Relaxed structures: amorphous La35Zr30Si20Hf15 oxide

A learned potential made each cell by melting and quenching, and DFT then relaxed it at 0 K.

A cell of the glass, with its volume free (Hf5La12O64Si7Zr11), relaxed in r2SCAN+rVV10:
99
Lattice="11.1817 0 0 0 11.1817 0 0 0 11.1817" pbc="T T T"
Zr 7.203 2.788 0.044
La 3.403 8.122 0.024
O 3.407 0.077 0.23
O 5.144 2.199 0.25
O 2.235 5.944 0.293
O 10.109 0.947 0.598
Si 3.442 4.899 0.604
O 7.132 7.214 0.581
O 1.539 1.936 0.68
O 9.008 3.706 0.76
La 6.026 10.956 0.757
Zr 10.956 2.892 0.917
O 4.769 5.897 0.895
La 0.825 10.675 1.011
O 1.486 8.557 1.261
Zr 3.379 1.916 1.472
O 7.976 10.045 1.585
O 7.286 1.611 1.805
O 4.61 9.261 1.771
O 3.344 3.986 1.944
O 9.653 6.534 1.993
O 0.316 4.291 2.242
Hf 8.972 0.495 2.367
La 0.919 6.675 2.442
O 6.65 3.943 2.667
La 8.152 8.147 2.787
O 4.76 0.973 2.883
O 10.128 2.141 2.872
O 2.262 1.069 2.998
La 8.994 4.377 3.217
Si 4.543 8.527 3.212
O 10.278 10.324 3.21
O 3.37 7.359 3.289
O 5.966 7.761 3.416
Zr 6.248 2.238 3.628
La 5.155 5.507 3.641
O 7.679 0.512 3.974
La 0.878 2.77 4.197
O 1.756 10.081 4.439
Zr 3.429 0.226 4.529
O 7.673 5.936 4.532
O 4.328 9.534 4.466
O 4.712 3.369 4.6
O 0.459 7.021 4.695
O 10.346 4.111 5.012
Zr 11.1 10.435 5.168
O 7.322 2.659 5.331
O 1.809 4.562 5.474
O 2.725 1.888 5.608
O 4.231 5.861 5.788
La 2.425 8.137 5.776
O 8.2 8.106 5.813
O 5.404 0.488 5.915
O 0.308 1.029 5.895
Zr 7.462 0.654 5.978
Si 7.989 6.499 6.018
O 9.106 10.42 5.991
Hf 0.079 5.575 6.088
Zr 3.547 3.847 6.236
O 9.293 5.856 6.712
O 3.062 10.721 6.683
Si 8.406 9.278 6.928
O 0.488 9.507 6.876
O 6.824 6.19 7.097
O 4.489 8.278 7.159
O 6.971 9.996 7.277
Hf 1.779 1.123 7.399
O 0.904 6.935 7.392
Zr 4.878 10.224 7.42
O 8.341 1.449 7.536
La 7.688 3.718 7.451
O 5.15 4.108 7.638
Hf 4.875 6.354 7.694
O 0.375 4.458 7.888
O 2.924 2.681 7.966
O 3.088 5.572 8.17
O 9.217 8.994 8.269
O 0.138 1.897 8.61
Zr 0.138 8.576 8.73
O 4.576 0.823 8.955
Si 10.899 3.43 8.953
O 2.053 0.049 9.136
Hf 4.612 2.875 9.216
O 9.307 3.583 9.18
Zr 1.439 5.852 9.233
O 6.575 2.821 9.272
La 9.403 0.366 9.37
O 1.946 7.886 9.48
O 4.315 9.69 9.524
O 5.303 6.806 9.729
O 10.754 6.799 9.669
Si 3.497 11.082 9.794
O 11 9.935 10.161
O 0.338 4.073 10.359
O 3.555 4.018 10.464
O 7.582 0.863 10.563
O 6.876 4.882 10.727
La 9.15 5.864 10.921
Si 6.064 6.235 11.048

A cell of the glass, with its volume free (Hf6La12O64Si7Zr10), relaxed in r2SCAN+rVV10:
99
Lattice="11.0435 0 0 0 11.0435 0 0 0 11.0435" pbc="T T T"
La 10.107 10.552 0.066
O 8.567 1.405 0.224
O 3.176 2.731 0.212
La 1.271 7.631 0.344
O 3.187 10.859 0.476
O 8.026 4.615 0.561
O 0.892 1.148 0.689
Si 4.083 9.504 0.792
O 2.385 5.594 0.972
O 6.051 1.608 1.05
O 10.632 6.059 1.241
Zr 6.921 8.524 1.259
O 5.318 4.355 1.369
Si 1.99 0.329 1.509
O 3.234 8.35 1.478
O 5.744 6.92 1.617
O 8.279 7.007 1.591
O 1.195 9.949 1.746
O 5.354 9.881 1.708
Zr 4.399 2.651 1.815
La 0.631 3.891 1.929
Hf 7.933 2.033 2.085
Hf 6.947 5.323 2.296
O 9.769 2.74 2.531
O 10.079 9.035 2.494
O 2.675 1.035 2.757
La 3.679 6.455 2.864
O 2.998 3.943 2.97
Zr 9.823 6.894 3.035
O 1.126 7.64 3.091
Si 0.596 9.159 3.053
O 7.896 0.512 3.249
O 7.244 3.506 3.306
O 7.299 8.781 3.258
O 5.01 2.05 3.68
O 10.78 5.344 3.936
O 8.058 6.149 3.874
O 5.58 5.41 4.07
O 0.668 10.154 4.289
La 5.681 10.818 4.258
Si 2.419 4.013 4.493
O 1.111 3.065 4.568
O 4.845 8.128 4.642
La 9.204 10.092 4.642
O 2.214 5.592 4.81
Zr 6.767 7.488 4.828
La 9.655 3.331 4.896
O 10.105 7.81 4.887
Hf 5.729 3.475 4.954
La 1.936 0.815 5.178
O 10.128 1.072 5.53
O 3.556 3.449 5.512
O 3.767 10.47 5.524
Hf 0.453 6.524 5.629
O 6.538 1.708 5.811
O 7.282 9.271 5.79
O 7.567 4.15 5.898
O 1.783 8.199 6.178
O 9.754 5.383 6.397
Hf 3.781 8.494 6.368
O 7.455 6.772 6.708
Si 8.208 5.337 6.873
O 4.012 6.574 6.856
O 5.393 3.817 7.128
O 1.193 5.268 7.207
O 1.005 0.268 7.342
Zr 3.549 4.711 7.339
O 9.847 9.793 7.387
Hf 9.936 0.774 7.531
Zr 7.122 2.599 7.523
O 9.198 2.674 7.474
O 10.936 7.398 7.701
O 5.398 8.972 7.815
Zr 0.853 9.278 7.829
La 7.767 8.814 8.154
O 3.033 9.554 8.193
O 7.829 4.702 8.337
O 7.888 0.544 8.392
Si 0.398 6.025 8.426
O 2.507 3.251 8.518
Si 4.485 9.714 8.929
O 4.952 0.182 9.294
O 4.05 5.218 9.277
O 10.167 5.478 9.27
O 10.636 1.189 9.371
La 2.02 1.229 9.493
O 6.672 2.666 9.524
O 1.564 6.299 9.518
O 0.916 9.692 9.765
La 9.507 3.202 9.88
La 6.136 5.039 10.011
O 7.362 7.153 10.067
Zr 6.733 0.774 10.298
Zr 2.482 4.455 10.334
O 4.55 8.916 10.371
O 0.615 3.677 10.645
O 9.969 8.225 10.603
Zr 9.136 6.48 10.804
O 7.536 9.931 10.817

A cell of the glass, with its volume free (Hf5La12O64Si7Zr11), relaxed in r2SCAN+rVV10:
99
Lattice="11.1339 0 0 0 11.1339 0 0 0 11.1339" pbc="T T T"
O 8.296 10.645 0.169
Hf 10.347 10.759 0.169
O 10.713 1.546 0.362
La 1.186 6.269 0.549
La 4.958 3.632 0.637
O 1.189 10.6 0.639
Zr 2.755 9.339 0.741
O 3.496 5.54 0.801
O 9.136 4.198 0.906
O 4.804 8.337 0.855
O 0.606 4.037 1.04
Si 7.935 3.154 1.243
La 7.651 6.639 1.209
O 6.027 11.121 1.336
La 1.559 1.712 1.589
O 6.795 4.104 1.988
O 9.959 6.609 2.038
O 1.977 7.975 2.029
O 4.251 1.819 2.089
O 9.921 10.128 2.137
Zr 7.955 10.837 2.14
O 8.325 1.86 2.161
Si 4.768 0.295 2.301
O 3.411 10.527 2.305
O 7.438 8.855 2.473
Zr 10.48 4.615 2.649
La 3.601 6.549 3.16
O 10.766 2.634 3.288
O 1.176 5.543 3.266
O 6.278 6.645 3.478
O 1.714 0.944 3.748
O 8.668 4.196 3.679
La 10.122 8.23 3.711
O 4.633 4.286 3.808
O 5.346 10.816 3.765
Zr 6.666 4.621 4.134
Hf 6.274 8.632 4.095
O 7.799 0.251 4.173
Zr 8.835 2.092 4.247
O 4.326 8.365 4.52
O 6.827 2.599 4.696
La 3.054 10.511 4.799
O 10.219 5.865 4.881
Zr 0.527 1.886 5.028
O 1.677 3.621 5.106
O 0.919 7.907 5.09
O 10.096 0.618 5.15
O 8.112 8.48 5.175
Zr 1.107 5.612 5.301
Zr 3.707 3.399 5.379
O 3.08 5.929 5.417
Zr 6.261 0.795 5.488
O 4.301 1.432 5.507
O 9.88 2.994 5.88
O 7.28 5.04 5.975
O 6.2 9.835 6.036
O 1.377 0.616 6.444
Zr 9.206 4.868 6.424
Si 7.318 8.733 6.609
Si 1.049 8.391 6.654
O 2.418 9.227 6.748
O 4.68 4.192 6.839
O 6.374 7.437 6.779
La 4.079 7.542 7.035
O 7.376 1.224 7.114
O 10.779 8.912 7.189
O 0.102 4.917 7.279
O 2.573 2.76 7.393
La 9.834 0.148 7.546
O 1.5 6.961 7.454
O 8.937 6.561 7.627
Si 1.886 1.338 7.811
O 8.139 9.312 7.872
O 3.073 0.423 8.428
O 8.37 3.911 8.404
Si 0.806 5.812 8.439
Zr 3.72 3.947 8.614
La 6.806 5.767 8.566
O 0.547 1.55 8.682
O 4.12 5.9 8.773
Hf 7.225 2.245 8.906
Hf 9.545 8.017 8.891
O 5.621 3.619 9.225
O 5.283 8.146 9.181
O 5.609 0.848 9.283
O 9 1.396 9.297
O 1.74 4.835 9.324
O 10.965 6.569 9.504
O 10.364 9.735 9.611
Si 4.02 0.828 9.692
La 10.435 3.178 9.959
O 3.473 2.309 10.199
O 8.161 7.609 10.249
La 6.284 9.828 10.366
O 2.517 7.84 10.466
Hf 4.375 6.966 10.585
O 3.913 10.752 10.74
O 6.057 5.789 10.924
O 7.22 2.652 11.026

A cell of the glass, with its volume free (Hf5La12O62Si7Zr10), relaxed in r2SCAN+rVV10:
96
Lattice="10.9832 0 0 0 10.9832 0 0 0 10.9832" pbc="T T T"
O 3.343 5.092 0.068
La 2.642 9.64 0.115
O 9.323 5.592 0.275
La 1.094 5.841 0.253
Si 7.426 0.142 0.353
O 4.998 3.12 0.745
Zr 10.76 1.384 0.769
La 7.351 7.38 0.809
O 4.736 7.488 0.768
O 1.759 1.624 0.901
O 0.401 10.208 1.023
O 8.91 0.067 1.073
O 7.883 3.51 1.214
O 10.554 3.424 1.288
Si 9.251 4.386 1.348
O 6.308 0.547 1.426
Zr 4.479 5.016 1.797
O 9.277 8.185 2.006
O 6.397 5.777 2.196
O 0.91 7.036 2.154
Si 4.567 8.053 2.318
O 3.416 9.209 2.377
O 6.051 8.63 2.718
Zr 9.96 10.025 2.699
O 9.179 5.179 2.817
O 3.024 4.059 2.889
O 10.618 1.023 2.968
Zr 6.084 1.665 3.013
O 5.502 3.679 3.118
O 4.038 6.779 3.206
La 1.829 1.895 3.278
Zr 10.389 6.904 3.349
O 4.128 1.64 3.705
Zr 7.167 4.719 3.699
O 7.667 2.666 3.8
O 10.976 8.886 4.053
O 8.577 9.955 4.184
O 6.189 0.218 4.422
La 2.272 8.47 4.597
Hf 6.731 9.207 4.577
Hf 4.14 3.679 4.687
O 0.797 6.119 4.695
O 6.973 6.98 4.722
O 0.791 3.373 4.92
O 2.408 0.168 5.035
La 9.496 2.247 5.184
O 5.653 4.837 5.277
O 9.409 7.242 5.291
O 8.4 4.806 5.422
O 4.77 9.227 5.356
Zr 4.346 0.362 5.477
Si 1.269 4.83 5.534
O 2.885 4.836 5.683
Si 8.109 6.404 5.775
O 4.823 2.356 6.015
O 10.247 0.27 6.113
Zr 9.849 9.261 6.052
La 4.871 6.858 6.431
O 7.565 9.003 6.481
O 0.952 9.272 6.457
O 2.705 7.446 6.726
O 7.898 1.932 6.859
O 0.636 4.906 7.083
La 6.395 3.683 7.245
La 1.285 0.484 7.333
O 7.506 6.279 7.266
O 3.749 0.446 7.467
O 10.431 2.615 7.608
O 10.183 8.04 7.684
Si 0.658 3.599 8.126
Zr 1.302 7.985 8.097
O 2.005 2.706 8.152
O 4.585 5.277 8.159
O 6.031 10.79 8.391
Hf 7.114 9.117 8.483
O 8.78 10.475 8.467
Hf 8.828 1.561 8.572
O 5.464 7.906 8.627
Si 4.768 0.703 8.737
La 9.332 5.884 8.832
O 5.227 2.298 9.022
O 8.024 3.565 9.052
O 1.274 9.779 9.089
O 0.415 4.262 9.57
O 8.236 7.752 9.602
Zr 4.515 6.458 9.721
O 2.714 7.518 9.75
O 10.471 1.104 9.833
O 0.136 7.236 9.789
O 3.846 0.381 10.053
La 10.028 9.362 10.103
O 7.565 1.385 10.283
La 3.121 2.774 10.312
O 6.17 5.333 10.499
Hf 6.654 3.362 10.615
O 7.154 9.692 10.673

A cell of the glass, with its volume free (Hf5La12O62Si7Zr10), relaxed in r2SCAN+rVV10:
96
Lattice="11.0221 0 0 0 11.0221 0 0 0 11.0221" pbc="T T T"
O 7.334 0.344 0.048
Zr 0.786 0.881 0.007
O 7.599 3.946 0.141
O 5.684 5.759 0.242
Zr 8.471 9.72 0.23
O 10.014 10.966 0.491
La 5.051 0.629 0.734
O 3.146 4.915 0.749
O 1.114 7.154 0.774
O 5.892 9.333 0.811
O 1.838 2.559 0.869
La 8.563 2.07 1.036
Si 4.37 5.834 1.195
La 7.99 6.169 1.213
La 0.703 4.935 1.303
O 4.043 7.473 1.262
O 1.862 0.059 1.607
Si 5.196 8.487 2.006
O 8.711 8.785 2.048
O 6.315 2.033 2.148
O 9.671 4.494 2.213
La 1.838 8.612 2.361
O 6.201 7.421 2.699
O 4.484 5.395 2.778
O 4.3 9.543 2.831
Hf 1.891 1.719 2.858
O 10.82 1.711 2.914
O 8.761 0.173 3.12
O 1.692 3.668 3.143
O 4.009 1.705 3.176
Si 9.3 9.607 3.324
O 10.93 9.552 3.338
O 7.656 5.232 3.395
Si 5.598 2.187 3.608
Si 9.002 4.352 3.661
O 8.577 2.737 3.793
O 1.549 6.393 3.759
Si 9.573 1.4 3.889
Zr 2.801 4.955 4.085
Hf 5.929 5.958 4.209
O 5.673 3.617 4.386
O 6.088 1.028 4.679
O 1.855 1.081 4.823
O 8.901 9.18 4.835
O 2.403 8.93 4.887
O 9.726 4.75 5.026
La 4.039 10.852 4.974
O 5.673 7.876 5.303
O 9.747 1.027 5.427
O 4.206 5.822 5.354
La 0.386 10.199 5.67
O 2.499 3.951 5.834
O 6.961 5.526 5.892
La 10.889 6.487 6.129
Zr 3.615 7.8 6.14
La 7.532 3.325 6.317
La 7.832 10.563 6.529
Zr 1.843 2.197 6.763
O 3.834 1.173 6.888
Hf 6.794 7.224 6.927
O 2.273 6.5 7.01
O 8.854 7.34 7.102
O 3.842 9.516 7.121
O 1.488 0.272 7.33
Zr 3.79 4.94 7.344
O 6.82 1.408 7.527
O 0.202 3.016 7.589
O 4.861 6.893 7.647
O 5.601 3.835 7.735
O 0.578 8.595 7.672
O 9.811 10.511 7.725
O 6.802 9.031 7.896
O 3.071 3.139 8.183
Zr 5.05 1.771 8.315
O 10.66 5.88 8.265
O 8.309 3.892 8.521
Si 10.78 9.628 8.651
Hf 2.859 10.51 8.674
O 7.056 6.266 8.834
Zr 10.312 3.912 9.116
Hf 9.005 6.96 9.122
O 3.598 5.338 9.299
O 4.787 11.015 9.388
La 1.673 6.901 9.5
Zr 6.485 4.426 9.644
La 5.39 8.304 9.632
O 0.873 10.342 9.617
O 3.099 8.781 9.681
O 9.869 8.76 9.702
O 2.543 1.26 9.846
O 1.14 4.491 10.007
O 5.026 2.823 10.196
Zr 2.886 3.449 10.236
O 10.444 2.456 10.572
O 9.633 5.682 10.562
O 7.78 7.882 10.61

A cell of the glass, with its volume free (Hf5La12O62Si7Zr10), relaxed in r2SCAN+rVV10:
96
Lattice="10.932 0 0 0 10.932 0 0 0 10.932" pbc="T T T"
O 3.253 8.249 0.049
O 10.286 1.08 0.182
Zr 6.885 9.256 0.211
Zr 6.731 5.882 0.446
Zr 3.404 10.241 0.448
Si 9.81 10.517 0.586
O 0.421 4.021 0.72
O 2.732 5.668 0.736
La 8.265 2.497 0.799
Hf 4.833 2.783 0.923
O 8.212 10.785 0.877
O 8.873 5.138 0.969
O 6.443 4.007 1.301
O 7.625 7.599 1.269
O 3.336 1.223 1.392
O 5.264 6.6 1.735
O 6.086 1.387 1.772
La 9.818 7.249 2.017
Hf 3.373 7.319 1.966
O 1.2 7.65 2.001
O 10.487 9.965 1.971
O 6.018 9.583 2.143
Zr 1.479 4.583 2.392
O 3.142 9.393 2.359
O 3.957 3.443 2.618
Si 6.108 0.142 2.824
O 9.068 2.601 2.888
Hf 6.502 7.704 3.232
Zr 1.249 9.334 3.151
O 10.812 5.439 3.294
O 1.414 2.926 3.396
O 2.654 5.895 3.383
Zr 2.974 1.677 3.483
O 8.42 8.373 3.522
O 7.067 5.896 3.655
O 1.497 0.274 3.765
O 4.819 0.308 3.842
O 7.393 0.259 3.805
La 9.727 0.778 3.941
O 4.559 7.602 3.878
La 4.777 4.99 4.299
La 8.648 4.36 4.417
O 10.648 8.969 4.621
O 6.457 3.644 4.918
O 2.03 8.672 5.036
O 3.711 2.177 5.343
La 1.019 6.389 5.366
La 6.256 1.564 5.521
O 6.66 8.3 5.5
Zr 8.739 8.349 5.484
La 4.233 9.229 5.521
O 8.686 2.1 5.746
O 9.378 6.427 5.68
O 0.434 1.284 5.833
O 3.022 5.439 6.188
Zr 0.756 10.141 6.17
O 9.303 10.262 6.277
O 10.879 4.024 6.352
O 2.601 10.681 6.677
Si 0.397 2.555 6.854
O 5.19 10.915 7.122
Hf 3.438 1.458 7.253
Si 8.679 2.213 7.37
Si 3.666 6.029 7.526
O 3.935 7.64 7.475
O 7.931 3.63 7.646
O 5.201 5.399 7.582
O 0.638 6.971 7.612
O 5.244 2.488 7.677
O 8.659 8.111 7.73
O 1.759 2.51 7.774
O 10.188 2.021 7.959
La 9.675 5.696 8.023
O 7.841 0.998 8.061
La 6.329 7.612 8.118
O 0.246 9.834 8.065
Zr 9.096 9.992 8.286
Hf 6.2 3.996 8.68
Zr 5.787 0.631 8.973
O 2.891 5.628 8.954
O 7.152 9.807 9.133
O 3.685 0.931 9.234
O 7.373 5.596 9.342
La 1.228 8.122 9.608
O 9.726 3.923 9.712
O 6.219 2.411 10.086
La 1.34 1.832 10.167
O 5.02 4.897 10.308
O 6.009 7.647 10.297
O 9.788 9.377 10.335
Si 3.382 4.965 10.371
O 10.63 6.367 10.414
O 3.129 3.37 10.61
O 1.641 10.452 10.571
O 5.316 10.495 10.678
Si 10.18 4.873 10.912
